Relaxed structures from a DFT study of an adlayer of atomic Ni on Si-terminated NiSi2(111)

They can include metastable forms and reference structures, such as a clean host or a free molecule. Learned potentials proposed many of the starting structures, and made any amorphous part.

A slab (Ni55Si72), relaxed in rev-vdW-DF2 with the first 54 atoms held:
127
Lattice="11.5344 0 0 -5.7672 9.9891 0 0 0 27.5" pbc="T T F"
Si 0 2.22 6
Si 3.845 2.22 6
Si 7.69 2.22 6
Si -1.922 5.55 6
Si 1.922 5.55 6
Si 5.767 5.55 6
Si -3.845 8.879 6
Si 0 8.879 6
Si 3.845 8.879 6
Ni 1.922 1.11 6.785
Ni 5.767 1.11 6.785
Ni 9.612 1.11 6.785
Ni 0 4.44 6.785
Ni 3.845 4.44 6.785
Ni 7.69 4.44 6.785
Ni -1.922 7.769 6.785
Ni 1.922 7.769 6.785
Ni 5.767 7.769 6.785
Si 0 0 7.57
Si 3.845 0 7.57
Si 7.69 0 7.57
Si -1.922 3.33 7.57
Si 1.922 3.33 7.57
Si 5.767 3.33 7.57
Si -3.845 6.659 7.57
Si 0 6.659 7.57
Si 3.845 6.659 7.57
Si 1.922 1.11 9.139
Si 5.767 1.11 9.139
Si 9.612 1.11 9.139
Si 0 4.44 9.139
Si 3.845 4.44 9.139
Si 7.69 4.44 9.139
Si -1.922 7.769 9.139
Si 1.922 7.769 9.139
Si 5.767 7.769 9.139
Ni 0 0 9.924
Ni 3.845 0 9.924
Ni 7.69 0 9.924
Ni -1.922 3.33 9.924
Ni 1.922 3.33 9.924
Ni 5.767 3.33 9.924
Ni -3.845 6.659 9.924
Ni 0 6.659 9.924
Ni 3.845 6.659 9.924
Si 0 2.22 10.709
Si 3.845 2.22 10.709
Si 7.69 2.22 10.709
Si -1.922 5.55 10.709
Si 1.922 5.55 10.709
Si 5.767 5.55 10.709
Si -3.845 8.879 10.709
Si 0 8.879 10.709
Si 3.845 8.879 10.709
Si -1.91 3.324 12.286
Si 1.931 3.325 12.287
Si 5.778 3.324 12.291
Si -3.832 6.653 12.286
Si 0.01 6.654 12.296
Si 3.853 6.654 12.287
Si -5.755 9.982 12.29
Si -1.911 9.981 12.286
Si 1.933 9.981 12.286
Ni 0.01 2.22 13.04
Ni 3.849 2.211 13.034
Ni 7.705 2.211 13.034
Ni -1.917 5.54 13.045
Ni 1.937 5.541 13.044
Ni 5.777 5.55 13.034
Ni -3.828 8.869 13.04
Ni 0.011 8.879 13.045
Ni 3.85 8.87 13.04
Si 1.921 1.097 13.923
Si 5.777 1.112 13.926
Si 9.633 1.097 13.923
Si 0.01 4.441 13.935
Si 3.86 4.431 13.925
Si 7.692 4.43 13.926
Si -1.905 7.759 13.935
Si 1.926 7.76 13.935
Si 5.777 7.777 13.923
Si 0.01 2.236 15.397
Si 3.82 2.193 15.377
Si 7.737 2.192 15.377
Si -1.924 5.535 15.405
Si 1.945 5.536 15.404
Si 5.778 5.585 15.377
Si -3.812 8.861 15.397
Si 0.012 8.888 15.405
Si 3.836 8.862 15.397
Ni 1.901 1.081 16.165
Ni 5.782 1.14 16.167
Ni 9.663 1.081 16.166
Ni 3.892 4.413 16.166
Ni 7.671 4.412 16.167
Ni 0.015 4.452 16.179
Ni -1.887 7.749 16.179
Ni 1.919 7.75 16.179
Ni 5.782 7.802 16.165
Ni 0.012 2.233 17.624
Ni 3.807 2.184 17.596
Ni 7.748 2.186 17.597
Si 5.777 3.324 17.582
Ni -1.939 5.526 17.629
Ni 1.958 5.529 17.628
Ni 5.78 5.6 17.596
Ni -3.818 8.864 17.625
Ni 0.012 8.906 17.629
Ni 3.84 8.862 17.624
Si 0.01 6.654 18.118
Si -5.757 9.983 18.113
Si -1.914 3.334 18.232
Si 1.939 3.335 18.229
Si -3.826 6.643 18.232
Si 3.848 6.643 18.229
Si -1.899 9.981 18.233
Si 1.923 9.98 18.232
Ni 1.925 1.1 18.742
Ni 9.63 1.1 18.742
Ni 5.779 1.182 18.736
Ni 0.011 4.449 18.742
Ni 3.922 4.395 18.73
Ni 7.633 4.393 18.736
Ni -1.9 7.756 18.739
Ni 1.92 7.756 18.742
Ni 5.777 7.772 18.742
Ni 5.776 3.325 19.757

A slab (Ni55Si72), relaxed in rev-vdW-DF2 with the first 54 atoms held:
127
Lattice="11.5344 0 0 -5.7672 9.9891 0 0 0 27.5" pbc="T T F"
Si 0 2.22 6
Si 3.845 2.22 6
Si 7.69 2.22 6
Si -1.922 5.55 6
Si 1.922 5.55 6
Si 5.767 5.55 6
Si -3.845 8.879 6
Si 0 8.879 6
Si 3.845 8.879 6
Ni 1.922 1.11 6.785
Ni 5.767 1.11 6.785
Ni 9.612 1.11 6.785
Ni 0 4.44 6.785
Ni 3.845 4.44 6.785
Ni 7.69 4.44 6.785
Ni -1.922 7.769 6.785
Ni 1.922 7.769 6.785
Ni 5.767 7.769 6.785
Si 0 0 7.57
Si 3.845 0 7.57
Si 7.69 0 7.57
Si -1.922 3.33 7.57
Si 1.922 3.33 7.57
Si 5.767 3.33 7.57
Si -3.845 6.659 7.57
Si 0 6.659 7.57
Si 3.845 6.659 7.57
Si 1.922 1.11 9.139
Si 5.767 1.11 9.139
Si 9.612 1.11 9.139
Si 0 4.44 9.139
Si 3.845 4.44 9.139
Si 7.69 4.44 9.139
Si -1.922 7.769 9.139
Si 1.922 7.769 9.139
Si 5.767 7.769 9.139
Ni 0 0 9.924
Ni 3.845 0 9.924
Ni 7.69 0 9.924
Ni -1.922 3.33 9.924
Ni 1.922 3.33 9.924
Ni 5.767 3.33 9.924
Ni -3.845 6.659 9.924
Ni 0 6.659 9.924
Ni 3.845 6.659 9.924
Si 0 2.22 10.709
Si 3.845 2.22 10.709
Si 7.69 2.22 10.709
Si -1.922 5.55 10.709
Si 1.922 5.55 10.709
Si 5.767 5.55 10.709
Si -3.845 8.879 10.709
Si 0 8.879 10.709
Si 3.845 8.879 10.709
Si -1.908 3.32 12.283
Si 1.927 3.326 12.286
Si 5.783 3.323 12.293
Si -3.834 6.651 12.282
Si 0.016 6.654 12.296
Si 3.853 6.656 12.291
Si -5.76 9.981 12.288
Si -1.91 9.978 12.279
Si 1.938 9.981 12.286
Ni 0.003 2.215 13.044
Ni 3.849 2.209 13.024
Ni 7.717 2.206 13.044
Ni -1.916 5.537 13.034
Ni 5.779 5.549 13.039
Ni -3.828 8.866 13.031
Ni 0.012 8.882 13.042
Ni 1.941 5.538 13.054
Ni 3.85 8.876 13.052
Si 1.912 1.09 13.907
Si 5.786 1.113 13.924
Si 0.013 4.44 13.932
Si 3.865 4.434 13.932
Si 7.694 4.428 13.92
Si -1.901 7.758 13.915
Si 1.92 7.757 13.942
Si 5.78 7.778 13.923
Si 9.639 1.096 13.974
Si 3.814 2.192 15.322
Si 0.015 2.246 15.4
Si 7.749 2.199 15.395
Si -1.927 5.536 15.375
Si 1.956 5.523 15.434
Si 5.787 5.586 15.39
Si -3.795 8.853 15.382
Si -0.003 8.902 15.403
Si 3.831 8.856 15.403
Ni 1.888 1.062 16.152
Ni 5.796 1.161 16.17
Ni 3.914 4.413 16.182
Ni 7.681 4.42 16.162
Ni 0.001 4.468 16.176
Ni -1.883 7.735 16.157
Ni 1.888 7.745 16.186
Ni 5.801 7.805 16.165
Ni 9.677 1.082 16.252
Ni 3.767 2.159 17.496
Ni 0.035 2.236 17.623
Ni 7.779 2.174 17.619
Si 5.785 3.304 17.576
Ni -1.913 5.569 17.585
Ni 5.779 5.587 17.623
Ni -3.752 8.866 17.607
Ni -0.046 8.918 17.626
Ni 3.837 8.87 17.615
Ni 1.988 5.483 17.67
Si -5.756 9.972 17.896
Si -1.887 3.334 18.036
Si 0.041 6.655 18.084
Si 1.913 9.972 18.065
Si -3.822 6.653 18.213
Si 3.859 6.639 18.315
Si 3.871 0.013 18.47
Si 1.947 3.31 18.489
Ni 1.87 1.059 18.744
Ni 5.8 1.191 18.746
Ni -0.008 4.439 18.727
Ni 7.716 4.407 18.692
Ni 1.926 7.776 18.713
Ni 5.791 7.805 18.704
Ni 3.95 4.352 18.769
Ni -1.886 7.741 18.754
Ni 3.783 2.125 19.811
Ni 5.909 3.352 19.758

A slab (Ni55Si72), relaxed in rev-vdW-DF2 with the first 54 atoms held:
127
Lattice="11.5344 0 0 -5.7672 9.9891 0 0 0 27.5" pbc="T T F"
Si 0 2.22 6
Si 3.845 2.22 6
Si 7.69 2.22 6
Si -1.922 5.55 6
Si 1.922 5.55 6
Si 5.767 5.55 6
Si -3.845 8.879 6
Si 0 8.879 6
Si 3.845 8.879 6
Ni 1.922 1.11 6.785
Ni 5.767 1.11 6.785
Ni 9.612 1.11 6.785
Ni 0 4.44 6.785
Ni 3.845 4.44 6.785
Ni 7.69 4.44 6.785
Ni -1.922 7.769 6.785
Ni 1.922 7.769 6.785
Ni 5.767 7.769 6.785
Si 0 0 7.57
Si 3.845 0 7.57
Si 7.69 0 7.57
Si -1.922 3.33 7.57
Si 1.922 3.33 7.57
Si 5.767 3.33 7.57
Si -3.845 6.659 7.57
Si 0 6.659 7.57
Si 3.845 6.659 7.57
Si 1.922 1.11 9.139
Si 5.767 1.11 9.139
Si 9.612 1.11 9.139
Si 0 4.44 9.139
Si 3.845 4.44 9.139
Si 7.69 4.44 9.139
Si -1.922 7.769 9.139
Si 1.922 7.769 9.139
Si 5.767 7.769 9.139
Ni 0 0 9.924
Ni 3.845 0 9.924
Ni 7.69 0 9.924
Ni -1.922 3.33 9.924
Ni 1.922 3.33 9.924
Ni 5.767 3.33 9.924
Ni -3.845 6.659 9.924
Ni 0 6.659 9.924
Ni 3.845 6.659 9.924
Si 0 2.22 10.709
Si 3.845 2.22 10.709
Si 7.69 2.22 10.709
Si -1.922 5.55 10.709
Si 1.922 5.55 10.709
Si 5.767 5.55 10.709
Si -3.845 8.879 10.709
Si 0 8.879 10.709
Si 3.845 8.879 10.709
Si -1.912 3.319 12.284
Si 1.93 3.317 12.287
Si 5.782 3.321 12.295
Si -3.84 6.655 12.282
Si 0.008 6.655 12.286
Si 3.859 6.659 12.287
Si -5.765 9.988 12.295
Si -1.916 9.987 12.282
Si 1.936 9.985 12.284
Ni 3.849 2.209 13.042
Ni -1.922 5.541 13.029
Ni 1.938 5.54 13.028
Ni 5.778 5.551 13.042
Ni -3.836 8.874 13.034
Ni 0.008 8.883 13.029
Ni 0.002 2.218 13.057
Ni 7.717 2.204 13.051
Ni 3.847 8.878 13.057
Si 1.922 1.103 13.93
Si 5.777 1.12 13.923
Si 0.002 4.442 13.925
Si 3.876 4.422 13.918
Si 7.686 4.426 13.923
Si -1.911 7.763 13.903
Si 1.921 7.766 13.925
Si 5.773 7.773 13.93
Si 9.639 1.094 13.999
Si 1.978 5.517 15.328
Si 0.022 2.238 15.421
Si 3.826 2.201 15.41
Si 7.733 2.195 15.402
Si -1.962 5.541 15.364
Si 5.774 5.575 15.41
Si -3.825 8.867 15.375
Si -0.012 8.917 15.364
Si 3.84 8.851 15.421
Ni -1.896 7.754 16.141
Ni 1.921 1.074 16.175
Ni 5.779 1.144 16.166
Ni 3.917 4.398 16.167
Ni 7.666 4.412 16.166
Ni -0.009 4.497 16.17
Ni 1.868 7.748 16.17
Ni 5.797 7.789 16.175
Ni 9.681 1.07 16.288
Ni 2.028 5.489 17.501
Ni 3.801 2.223 17.648
Ni 7.755 2.182 17.614
Ni 0.031 2.273 17.645
Ni -1.957 5.562 17.581
Ni 5.743 5.586 17.647
Si 0.034 6.64 17.569
Ni 3.814 8.825 17.645
Ni -3.824 8.867 17.583
Ni -0.028 8.902 17.581
Si 11.504 0.017 17.945
Si -1.893 3.339 18.037
Si 1.929 9.959 18.037
Si 5.807 3.306 18.092
Si 3.833 0.008 18.212
Si 7.677 6.665 18.211
Si 1.908 3.337 18.514
Si 3.832 6.668 18.514
Ni 1.878 1.076 18.733
Ni 5.796 1.099 18.706
Ni 7.714 4.42 18.706
Ni -1.913 7.763 18.705
Ni 5.774 7.825 18.733
Ni 3.902 4.406 18.755
Ni -0.006 4.529 18.755
Ni 1.842 7.729 18.755
Ni -0.102 6.718 19.749
Ni 2.012 5.497 19.819

A slab (Ni57Si72), relaxed in rev-vdW-DF2 with the first 54 atoms held:
129
Lattice="11.5344 0 0 -5.7672 9.9891 0 0 0 27.5" pbc="T T F"
Si 0 2.22 6
Si 3.845 2.22 6
Si 7.69 2.22 6
Si -1.922 5.55 6
Si 1.922 5.55 6
Si 5.767 5.55 6
Si -3.845 8.879 6
Si 0 8.879 6
Si 3.845 8.879 6
Ni 1.922 1.11 6.785
Ni 5.767 1.11 6.785
Ni 9.612 1.11 6.785
Ni 0 4.44 6.785
Ni 3.845 4.44 6.785
Ni 7.69 4.44 6.785
Ni -1.922 7.769 6.785
Ni 1.922 7.769 6.785
Ni 5.767 7.769 6.785
Si 0 0 7.57
Si 3.845 0 7.57
Si 7.69 0 7.57
Si -1.922 3.33 7.57
Si 1.922 3.33 7.57
Si 5.767 3.33 7.57
Si -3.845 6.659 7.57
Si 0 6.659 7.57
Si 3.845 6.659 7.57
Si 1.922 1.11 9.139
Si 5.767 1.11 9.139
Si 9.612 1.11 9.139
Si 0 4.44 9.139
Si 3.845 4.44 9.139
Si 7.69 4.44 9.139
Si -1.922 7.769 9.139
Si 1.922 7.769 9.139
Si 5.767 7.769 9.139
Ni 0 0 9.924
Ni 3.845 0 9.924
Ni 7.69 0 9.924
Ni -1.922 3.33 9.924
Ni 1.922 3.33 9.924
Ni 5.767 3.33 9.924
Ni -3.845 6.659 9.924
Ni 0 6.659 9.924
Ni 3.845 6.659 9.924
Si 0 2.22 10.709
Si 3.845 2.22 10.709
Si 7.69 2.22 10.709
Si -1.922 5.55 10.709
Si 1.922 5.55 10.709
Si 5.767 5.55 10.709
Si -3.845 8.879 10.709
Si 0 8.879 10.709
Si 3.845 8.879 10.709
Si -1.912 3.322 12.286
Si 1.93 3.319 12.281
Si 5.779 3.323 12.293
Si -3.836 6.656 12.284
Si 0.007 6.655 12.293
Si 3.858 6.658 12.281
Si -5.761 9.985 12.298
Si -1.915 9.983 12.284
Si 1.934 9.984 12.286
Ni 3.846 2.207 13.036
Ni 7.709 2.208 13.045
Ni -1.923 5.54 13.042
Ni 1.942 5.538 13.028
Ni 5.778 5.555 13.036
Ni -3.83 8.87 13.044
Ni 0.008 8.884 13.042
Ni 0.01 2.225 13.052
Ni 3.845 8.867 13.052
Si 1.916 1.098 13.933
Si 5.774 1.122 13.93
Si 9.643 1.092 13.945
Si 0.004 4.446 13.934
Si 3.877 4.421 13.918
Si 7.683 4.428 13.93
Si -1.905 7.759 13.931
Si 1.919 7.762 13.934
Si 5.774 7.78 13.933
Si 1.972 5.521 15.329
Si 3.805 2.187 15.388
Si 7.75 2.185 15.391
Si 0.018 2.254 15.425
Si -1.955 5.533 15.392
Si 5.775 5.6 15.388
Si 3.825 8.846 15.425
Si -3.814 8.861 15.397
Si -0.002 8.916 15.392
Ni 1.893 1.069 16.18
Ni 9.687 1.066 16.192
Ni 5.777 1.162 16.174
Ni 3.929 4.391 16.165
Ni 7.649 4.406 16.174
Ni 0.001 4.497 16.184
Ni -1.882 7.746 16.177
Ni 1.873 7.74 16.184
Ni 5.789 7.815 16.18
Ni 2.03 5.488 17.501
Ni 3.777 2.199 17.618
Ni 7.754 2.183 17.611
Si 5.781 3.322 17.593
Ni -1.962 5.514 17.619
Ni 5.751 5.619 17.618
Si 0.019 6.648 17.623
Ni -3.825 8.868 17.622
Ni 0.01 8.931 17.619
Ni 0.041 2.284 17.661
Ni 3.81 8.811 17.661
Si 11.526 0.005 18.062
Si -3.834 6.654 18.223
Si -1.912 9.982 18.226
Si -1.893 3.34 18.262
Si 1.929 9.958 18.26
Si 1.936 3.356 18.456
Si 3.829 6.635 18.459
Ni 9.634 1.097 18.735
Ni 5.776 1.167 18.733
Ni 7.644 4.403 18.733
Ni -1.887 7.749 18.722
Ni 1.912 1.09 18.754
Ni 3.955 4.376 18.78
Ni 0.023 4.542 18.775
Ni 1.845 7.698 18.776
Ni 5.78 7.788 18.754
Ni 5.825 3.296 19.771
Ni 2.043 5.48 19.821
Ni -0.079 6.705 19.817

A slab (Ni57Si72), relaxed in rev-vdW-DF2 with the first 54 atoms held:
129
Lattice="11.5344 0 0 -5.7672 9.9891 0 0 0 27.5" pbc="T T F"
Si 0 2.22 6
Si 3.845 2.22 6
Si 7.69 2.22 6
Si -1.922 5.55 6
Si 1.922 5.55 6
Si 5.767 5.55 6
Si -3.845 8.879 6
Si 0 8.879 6
Si 3.845 8.879 6
Ni 1.922 1.11 6.785
Ni 5.767 1.11 6.785
Ni 9.612 1.11 6.785
Ni 0 4.44 6.785
Ni 3.845 4.44 6.785
Ni 7.69 4.44 6.785
Ni -1.922 7.769 6.785
Ni 1.922 7.769 6.785
Ni 5.767 7.769 6.785
Si 0 0 7.57
Si 3.845 0 7.57
Si 7.69 0 7.57
Si -1.922 3.33 7.57
Si 1.922 3.33 7.57
Si 5.767 3.33 7.57
Si -3.845 6.659 7.57
Si 0 6.659 7.57
Si 3.845 6.659 7.57
Si 1.922 1.11 9.139
Si 5.767 1.11 9.139
Si 9.612 1.11 9.139
Si 0 4.44 9.139
Si 3.845 4.44 9.139
Si 7.69 4.44 9.139
Si -1.922 7.769 9.139
Si 1.922 7.769 9.139
Si 5.767 7.769 9.139
Ni 0 0 9.924
Ni 3.845 0 9.924
Ni 7.69 0 9.924
Ni -1.922 3.33 9.924
Ni 1.922 3.33 9.924
Ni 5.767 3.33 9.924
Ni -3.845 6.659 9.924
Ni 0 6.659 9.924
Ni 3.845 6.659 9.924
Si 0 2.22 10.709
Si 3.845 2.22 10.709
Si 7.69 2.22 10.709
Si -1.922 5.55 10.709
Si 1.922 5.55 10.709
Si 5.767 5.55 10.709
Si -3.845 8.879 10.709
Si 0 8.879 10.709
Si 3.845 8.879 10.709
Si -1.905 3.324 12.289
Si 1.935 3.322 12.286
Si 5.776 3.322 12.279
Si -3.831 6.659 12.283
Si 0.01 6.657 12.284
Si 3.854 6.655 12.291
Si -5.754 9.982 12.288
Si -1.916 9.985 12.299
Si 1.933 9.98 12.281
Ni 0.023 2.209 13.048
Ni 7.695 2.207 13.026
Ni 1.924 5.541 13.039
Ni 5.784 5.542 13.03
Ni -1.909 5.555 13.039
Ni 0.017 8.871 13.044
Ni 3.853 8.88 13.045
Ni 3.857 2.226 13.053
Ni -3.842 8.867 13.056
Si 5.762 1.098 13.93
Si 9.627 1.116 13.926
Si -0.004 4.428 13.929
Si 3.85 4.446 13.933
Si 7.721 4.426 13.906
Si -1.909 7.777 13.94
Si 1.94 7.758 13.932
Si 5.762 7.764 13.942
Si 1.953 1.095 13.95
Si 7.67 2.192 15.338
Si 5.819 5.519 15.337
Si 0.052 2.196 15.401
Si 3.865 2.253 15.428
Si 1.885 5.524 15.384
Si -1.912 5.587 15.397
Si -3.853 8.846 15.424
Si 0.04 8.866 15.4
Si 3.834 8.919 15.405
Ni 1.991 1.074 16.197
Ni 5.739 1.074 16.179
Ni 9.636 1.152 16.174
Ni -0.033 4.411 16.174
Ni 7.764 4.403 16.151
Ni 3.841 4.499 16.182
Ni 1.962 7.729 16.18
Ni 5.715 7.743 16.193
Ni -1.889 7.806 16.187
Ni 7.641 2.205 17.52
Ni 5.865 5.467 17.517
Ni 0.045 2.19 17.624
Ni 1.89 5.517 17.611
Ni -1.944 5.591 17.627
Si 3.87 6.652 17.604
Ni 0.035 8.888 17.627
Ni 3.834 8.936 17.644
Ni 3.907 2.298 17.67
Ni -3.88 8.808 17.654
Si 3.839 0.008 18.034
Si -1.887 3.318 18.002
Si -0.004 6.668 18.187
Si 5.776 9.963 18.245
Si 1.955 3.325 18.254
Si 7.687 0.005 18.371
Si 7.677 6.633 18.467
Si 5.77 3.343 18.602
Ni 1.953 1.091 18.725
Ni -0.007 4.433 18.728
Ni 1.944 7.742 18.728
Ni -1.911 7.794 18.748
Ni 5.749 1.089 18.782
Ni 9.598 1.16 18.755
Ni 7.781 4.371 18.755
Ni 3.855 4.549 18.785
Ni 5.697 7.695 18.775
Ni 7.632 2.185 19.827
Ni 5.883 5.462 19.848
Ni 3.771 6.715 19.795

A slab (Ni57Si72), relaxed in rev-vdW-DF2 with the first 54 atoms held:
129
Lattice="11.5344 0 0 -5.7672 9.9891 0 0 0 27.5" pbc="T T F"
Si 0 2.22 6
Si 3.845 2.22 6
Si 7.69 2.22 6
Si -1.922 5.55 6
Si 1.922 5.55 6
Si 5.767 5.55 6
Si -3.845 8.879 6
Si 0 8.879 6
Si 3.845 8.879 6
Ni 1.922 1.11 6.785
Ni 5.767 1.11 6.785
Ni 9.612 1.11 6.785
Ni 0 4.44 6.785
Ni 3.845 4.44 6.785
Ni 7.69 4.44 6.785
Ni -1.922 7.769 6.785
Ni 1.922 7.769 6.785
Ni 5.767 7.769 6.785
Si 0 0 7.57
Si 3.845 0 7.57
Si 7.69 0 7.57
Si -1.922 3.33 7.57
Si 1.922 3.33 7.57
Si 5.767 3.33 7.57
Si -3.845 6.659 7.57
Si 0 6.659 7.57
Si 3.845 6.659 7.57
Si 1.922 1.11 9.139
Si 5.767 1.11 9.139
Si 9.612 1.11 9.139
Si 0 4.44 9.139
Si 3.845 4.44 9.139
Si 7.69 4.44 9.139
Si -1.922 7.769 9.139
Si 1.922 7.769 9.139
Si 5.767 7.769 9.139
Ni 0 0 9.924
Ni 3.845 0 9.924
Ni 7.69 0 9.924
Ni -1.922 3.33 9.924
Ni 1.922 3.33 9.924
Ni 5.767 3.33 9.924
Ni -3.845 6.659 9.924
Ni 0 6.659 9.924
Ni 3.845 6.659 9.924
Si 0 2.22 10.709
Si 3.845 2.22 10.709
Si 7.69 2.22 10.709
Si -1.922 5.55 10.709
Si 1.922 5.55 10.709
Si 5.767 5.55 10.709
Si -3.845 8.879 10.709
Si 0 8.879 10.709
Si 3.845 8.879 10.709
Si -1.915 3.325 12.29
Si 1.937 3.326 12.281
Si 5.776 3.325 12.284
Si -3.836 6.654 12.284
Si 0.009 6.656 12.286
Si 3.851 6.656 12.299
Si -5.757 9.978 12.281
Si -1.911 9.983 12.297
Si 1.93 9.983 12.286
Ni 0.02 2.208 13.024
Ni 3.857 2.226 13.045
Ni 7.689 2.211 13.04
Ni 1.922 5.538 13.045
Ni 5.783 5.54 13.04
Ni -1.915 5.554 13.04
Ni -3.845 8.865 13.045
Ni 3.854 8.885 13.045
Ni 0.019 8.868 13.05
Si 1.956 1.091 13.921
Si 5.761 1.098 13.936
Si 9.616 1.121 13.926
Si -0.008 4.43 13.926
Si 3.853 4.448 13.936
Si 7.712 4.427 13.927
Si -1.915 7.781 13.936
Si 1.948 7.754 13.943
Si 5.763 7.758 13.936
Si 0.059 2.186 15.325
Si 7.65 2.196 15.391
Si 3.854 2.252 15.409
Si 1.896 5.512 15.404
Si 5.813 5.523 15.385
Si -1.922 5.595 15.391
Si -3.869 8.855 15.409
Si 0.04 8.856 15.407
Si 3.864 8.921 15.404
Ni 1.998 1.066 16.168
Ni 5.733 1.077 16.182
Ni 9.617 1.177 16.174
Ni -0.056 4.403 16.174
Ni 7.747 4.406 16.173
Ni 3.868 4.483 16.183
Ni 1.99 7.73 16.188
Ni 5.741 7.728 16.183
Ni -1.911 7.815 16.183
Ni 0.099 2.163 17.501
Ni 7.656 2.189 17.622
Ni 3.831 2.27 17.64
Si -1.903 3.318 17.612
Ni 1.862 5.468 17.634
Ni 5.807 5.527 17.604
Ni -1.913 5.594 17.622
Si 3.828 6.67 17.598
Ni 0.061 8.844 17.629
Ni -3.896 8.866 17.64
Ni 3.885 8.973 17.634
Si -1.892 9.971 18.017
Si 5.757 3.331 18.238
Si 7.683 6.667 18.239
Si 0.024 6.643 18.267
Si 1.948 9.977 18.268
Si 0.012 0.001 18.444
Si 1.928 3.319 18.445
Ni 5.759 1.095 18.731
Ni 7.71 4.428 18.723
Ni 2.003 7.723 18.737
Ni -1.914 7.784 18.732
Ni 1.992 1.07 18.755
Ni 9.638 1.207 18.772
Ni -0.07 4.369 18.772
Ni 3.854 4.512 18.76
Ni 5.708 7.725 18.76
Ni 0.119 2.151 19.822
Ni 9.527 3.379 19.797
Ni 3.858 6.65 19.77

A slab (Ni57Si72), relaxed in rev-vdW-DF2 with the first 54 atoms held:
129
Lattice="11.5344 0 0 -5.7672 9.9891 0 0 0 27.5" pbc="T T F"
Si 0 2.22 6
Si 3.845 2.22 6
Si 7.69 2.22 6
Si -1.922 5.55 6
Si 1.922 5.55 6
Si 5.767 5.55 6
Si -3.845 8.879 6
Si 0 8.879 6
Si 3.845 8.879 6
Ni 1.922 1.11 6.785
Ni 5.767 1.11 6.785
Ni 9.612 1.11 6.785
Ni 0 4.44 6.785
Ni 3.845 4.44 6.785
Ni 7.69 4.44 6.785
Ni -1.922 7.769 6.785
Ni 1.922 7.769 6.785
Ni 5.767 7.769 6.785
Si 0 0 7.57
Si 3.845 0 7.57
Si 7.69 0 7.57
Si -1.922 3.33 7.57
Si 1.922 3.33 7.57
Si 5.767 3.33 7.57
Si -3.845 6.659 7.57
Si 0 6.659 7.57
Si 3.845 6.659 7.57
Si 1.922 1.11 9.139
Si 5.767 1.11 9.139
Si 9.612 1.11 9.139
Si 0 4.44 9.139
Si 3.845 4.44 9.139
Si 7.69 4.44 9.139
Si -1.922 7.769 9.139
Si 1.922 7.769 9.139
Si 5.767 7.769 9.139
Ni 0 0 9.924
Ni 3.845 0 9.924
Ni 7.69 0 9.924
Ni -1.922 3.33 9.924
Ni 1.922 3.33 9.924
Ni 5.767 3.33 9.924
Ni -3.845 6.659 9.924
Ni 0 6.659 9.924
Ni 3.845 6.659 9.924
Si 0 2.22 10.709
Si 3.845 2.22 10.709
Si 7.69 2.22 10.709
Si -1.922 5.55 10.709
Si 1.922 5.55 10.709
Si 5.767 5.55 10.709
Si -3.845 8.879 10.709
Si 0 8.879 10.709
Si 3.845 8.879 10.709
Si -1.906 3.327 12.284
Si 1.934 3.324 12.281
Si 5.776 3.324 12.287
Si -3.832 6.656 12.283
Si 0.004 6.658 12.296
Si 3.853 6.655 12.287
Si -5.752 9.981 12.289
Si -1.912 9.981 12.296
Si 1.93 9.978 12.279
Ni 0.022 2.219 13.039
Ni 3.849 2.218 13.046
Ni 7.702 2.206 13.025
Ni 1.93 5.539 13.038
Ni 5.781 5.549 13.036
Ni 3.848 8.874 13.035
Ni -1.922 5.545 13.052
Ni -3.83 8.863 13.053
Ni 0.017 8.881 13.057
Si 1.926 1.091 13.935
Si 5.766 1.109 13.94
Si 9.646 1.106 13.907
Si -0.006 4.436 13.929
Si 3.86 4.44 13.926
Si 7.7 4.425 13.928
Si 1.928 7.758 13.936
Si 5.768 7.776 13.93
Si -1.894 7.763 13.955
Si 7.729 2.173 15.326
Si 0.032 2.238 15.401
Si 3.805 2.215 15.394
Si -1.939 5.544 15.424
Si 1.904 5.513 15.375
Si 5.806 5.568 15.372
Si -3.815 8.842 15.411
Si 0.035 8.895 15.438
Si 3.82 8.901 15.383
Ni 1.91 1.066 16.182
Ni 9.686 1.11 16.153
Ni 5.746 1.152 16.191
Ni -0.019 4.442 16.177
Ni 7.673 4.381 16.178
Ni 3.888 4.459 16.171
Ni 1.943 7.714 16.183
Ni -1.862 7.759 16.204
Ni 5.736 7.788 16.176
Ni 7.778 2.129 17.505
Ni 0.007 2.246 17.641
Ni 3.814 2.22 17.62
Si 5.795 3.303 17.601
Ni 1.885 5.504 17.59
Ni 5.819 5.566 17.602
Si 3.834 6.672 17.585
Ni -3.826 8.832 17.632
Ni 3.802 8.944 17.613
Ni -1.952 5.518 17.659
Ni 0.079 8.928 17.679
Si 0.006 6.683 18.125
Si -5.732 9.967 18.086
Si -1.884 9.988 18.184
Si 1.932 3.324 18.286
Si 9.605 3.324 18.344
Si -3.833 6.644 18.321
Si 1.921 9.98 18.547
Ni 1.935 1.088 18.731
Ni 3.847 4.482 18.711
Ni 5.715 7.745 18.733
Ni -1.895 7.77 18.744
Ni 9.675 1.09 18.771
Ni 5.779 1.217 18.788
Ni 7.632 4.367 18.768
Ni 0.006 4.46 18.758
Ni 2.001 7.702 18.768
Ni 7.77 2.156 19.827
Ni 5.667 3.438 19.781
Ni 3.9 6.597 19.753
